Relaxed structures: Fm-3m SrTe(100) on P21/c HfO2(11-1)

4 cells of SrTe(100) on 2 of HfO2(11-1), with [001] along [101]; the film is strained by +0.6% and −2.9% in the plane and +0.6% along its normal. The learned potential PET-MAD placed the film on the substrate, for up to three pairs of terminations. DFT then relaxed up to 6 Å on each side of the interface, with the rest of the substrate held and the rest of the film rigid, and the same atoms of each slab alone.

The interface (48 Hf, 96 O, 24 Sr and 24 Te atoms), relaxed in r2SCAN+rVV10:
192
Lattice="6.7011 0 0 -0.268 13.0119 0 0 0 50.4" pbc="T T F"
O 4.355 2.137 6.649
O 0.871 8.643 6.649
O 1.393 1.304 7.096
O 4.61 7.81 7.096
O 6.086 4.485 7.195
O 2.601 10.991 7.195
Hf 6.097 2.254 7.545
Hf 2.613 8.76 7.545
O 5.948 0.157 7.599
O 2.463 6.662 7.599
O 3.078 4.288 7.758
Hf 4.458 5.872 7.819
O 6.294 10.794 7.758
Hf 0.974 12.378 7.819
Hf 2.988 2.244 8.08
Hf 1.156 5.16 8.105
Hf 6.205 8.75 8.08
Hf 4.373 11.666 8.105
O 3.2 0.106 8.603
O 6.416 6.612 8.603
O 1.008 3.191 8.808
O 4.224 9.697 8.808
O 4.912 2.402 9.14
O 1.428 8.909 9.14
O 4.22 6.134 9.78
O 0.735 12.64 9.78
O 1.455 5.437 10.163
O 4.672 11.943 10.163
O 2.738 2.02 10.38
O 5.955 8.526 10.38
Hf 6.169 6.36 10.704
Hf 2.684 12.866 10.704
Hf 1.229 3.392 10.943
O 5.993 4.32 10.859
Hf 4.445 9.898 10.943
O 2.509 10.826 10.859
Hf 4.686 2.76 11.133
Hf 1.202 9.266 11.133
O 6.627 1.845 11.246
O 3.143 8.351 11.246
Hf 2.943 6.339 11.41
Hf 6.16 12.845 11.41
O 3.189 4.167 11.708
O 6.406 10.673 11.708
O 4.451 0.744 11.917
O 0.967 7.249 11.917
O 4.879 6.458 12.288
O 1.394 12.964 12.288
O 1.018 3.814 12.957
O 4.235 10.32 12.957
O 4.93 3.023 13.328
O 1.446 9.529 13.328
O 2.709 6.116 13.536
O 5.926 12.622 13.536
Hf 2.956 3.932 13.846
Hf 6.173 10.438 13.846
O 2.761 1.908 13.986
O 5.977 8.414 13.986
Hf 4.698 1.02 14.106
Hf 1.214 7.525 14.106
Hf 1.467 0.35 14.277
Hf 4.683 6.856 14.277
O -0.08 5.967 14.397
O 3.136 12.473 14.397
Hf 6.426 3.943 14.537
Hf 2.941 10.449 14.537
O -0.029 1.759 14.847
O 3.188 8.265 14.847
O 4.452 4.853 15.055
O 0.967 11.358 15.055
O 1.662 4.062 15.426
O 4.879 10.568 15.426
O 4.503 1.417 16.095
O 1.018 7.923 16.095
O 1.714 0.626 16.466
O 4.93 7.132 16.466
O 6.194 3.72 16.675
O 2.709 10.225 16.675
Hf 6.441 1.535 16.984
Hf 2.956 8.041 16.984
O 2.761 6.017 17.125
O 5.977 12.523 17.125
Hf 4.698 5.129 17.244
Hf 1.214 11.635 17.244
Hf 1.467 4.459 17.416
Hf 4.683 10.965 17.416
O 3.404 3.57 17.535
O -0.08 10.076 17.535
Hf 3.209 1.546 17.676
Hf 6.426 8.052 17.676
O -0.029 5.868 17.985
O 3.188 12.374 17.985
O 1.235 2.456 18.194
O 4.452 8.962 18.194
O 5.147 1.665 18.564
O 1.662 8.171 18.564
O 4.503 5.526 19.234
O 1.018 12.032 19.234
O 1.715 4.757 19.636
O 4.906 11.234 19.585
O 2.974 1.328 19.813
O 6.191 7.812 19.821
Hf 6.43 5.639 20.145
Hf 2.954 12.161 20.096
O 6.246 3.629 20.266
O 2.738 10.138 20.278
Hf 1.475 2.735 20.415
Hf 4.689 9.225 20.376
O 0.19 1.173 20.644
Hf 4.963 2.063 20.57
Hf 1.438 8.601 20.564
O 3.377 7.67 20.676
Hf 3.243 5.648 20.838
Hf 6.39 12.148 20.781
O 3.468 3.463 21.122
O -0.078 9.974 21.122
O 4.715 0.057 21.322
O 1.225 6.547 21.393
O 1.623 12.377 21.63
O 5.194 5.802 21.805
O 1.269 3.129 22.428
O 4.463 9.581 22.354
O 5.269 2.236 22.733
O 1.594 8.844 22.718
O 2.983 5.378 22.95
O 6.156 11.905 22.874
Hf 3.322 3.238 23.277
Hf 1.506 6.826 23.422
Hf 6.333 9.749 23.4
Hf 5.018 0.302 23.485
O 3.4 11.772 23.545
O 3.112 1.206 23.584
O 6.245 7.689 23.645
Hf 1.476 12.662 23.556
Hf 4.886 6.139 23.848
Hf 3.15 9.778 23.867
Hf 0.197 3.191 24.164
O 3.296 7.576 24.154
O 0.218 0.946 24.356
O 4.883 4.089 24.361
O 0.322 5.412 24.356
O 1.214 10.804 24.355
O 2.115 3.369 24.856
O 4.916 9.851 24.86
Te 3.746 12.704 26.718
Sr 3.54 2.955 26.859
Sr 0.373 12.502 26.941
Sr 0.698 5.917 27.025
Te 4.123 6.13 27.004
Te 1.04 9.152 27.086
Te 0.148 2.74 27.24
Sr 4.407 9.332 27.172
Te 3.901 2.82 30.349
Te 0.476 12.531 30.278
Sr 3.822 12.612 30.288
Sr 0.574 2.788 30.426
Te 0.677 6.032 30.375
Sr 4.03 6.06 30.361
Sr 0.722 9.274 30.377
Te 4.064 9.348 30.427
Te 0.7 2.8 33.703
Sr 4.051 2.8 33.703
Sr 0.633 6.053 33.703
Te 3.984 6.053 33.703
Te 0.566 9.306 33.703
Sr 3.917 9.306 33.703
Sr 0.499 12.559 33.703
Te 3.85 12.559 33.703
Sr 0.7 2.8 37.062
Te 4.051 2.8 37.062
Te 0.633 6.053 37.062
Sr 3.984 6.053 37.062
Sr 0.566 9.306 37.062
Te 3.917 9.306 37.062
Te 0.499 12.559 37.062
Sr 3.85 12.559 37.062
Te 0.705 2.806 40.376
Sr 4.058 2.803 40.421
Sr 0.641 6.056 40.421
Te 3.989 6.059 40.376
Te 0.571 9.312 40.376
Sr 3.924 9.309 40.421
Sr 0.507 12.562 40.421
Te 3.855 12.565 40.376
Sr 0.705 2.804 43.641
Sr 3.988 6.057 43.641
Sr 0.571 9.31 43.641
Sr 3.854 12.563 43.641
Te 4.055 2.806 43.774
Te 0.637 6.059 43.774
Te 3.921 9.312 43.774
Te 0.503 12.565 43.774

The strained slab of Fm-3m SrTe(100) alone (24 Sr and 24 Te atoms), relaxed in r2SCAN+rVV10:
48
Lattice="6.7011 0 0 -0.268 13.0119 0 0 0 30.24" pbc="T T F"
Te 0.68 2.782 6.73
Te 3.963 6.036 6.733
Te 0.546 9.288 6.729
Te 3.831 12.541 6.727
Sr 4.031 2.781 6.862
Sr 0.613 6.032 6.864
Sr 3.897 9.285 6.862
Sr 0.48 12.54 6.862
Sr 0.679 2.778 10.081
Te 4.03 2.781 10.125
Te 0.612 6.033 10.126
Sr 3.962 6.032 10.085
Sr 0.545 9.284 10.08
Te 3.896 9.287 10.125
Te 0.478 12.54 10.124
Sr 3.828 12.537 10.081
Te 0.676 2.776 13.442
Sr 4.027 2.776 13.442
Sr 0.609 6.029 13.442
Te 3.96 6.029 13.442
Te 0.542 9.282 13.442
Sr 3.893 9.282 13.442
Sr 0.475 12.535 13.442
Te 3.825 12.535 13.442
Sr 0.676 2.776 16.8
Te 4.027 2.776 16.8
Te 0.609 6.029 16.8
Sr 3.96 6.029 16.8
Sr 0.542 9.282 16.8
Te 3.893 9.282 16.8
Te 0.475 12.535 16.8
Sr 3.825 12.535 16.8
Te 0.681 2.782 20.114
Te 3.964 6.035 20.114
Te 0.547 9.288 20.114
Te 3.83 12.541 20.114
Sr 4.034 2.78 20.16
Sr 0.616 6.032 20.16
Sr 3.9 9.286 20.16
Sr 0.482 12.539 20.16
Sr 0.68 2.78 23.38
Sr 3.964 6.033 23.38
Sr 0.546 9.286 23.38
Sr 3.83 12.539 23.38
Te 4.03 2.783 23.513
Te 0.613 6.035 23.513
Te 3.896 9.289 23.513
Te 0.479 12.541 23.513
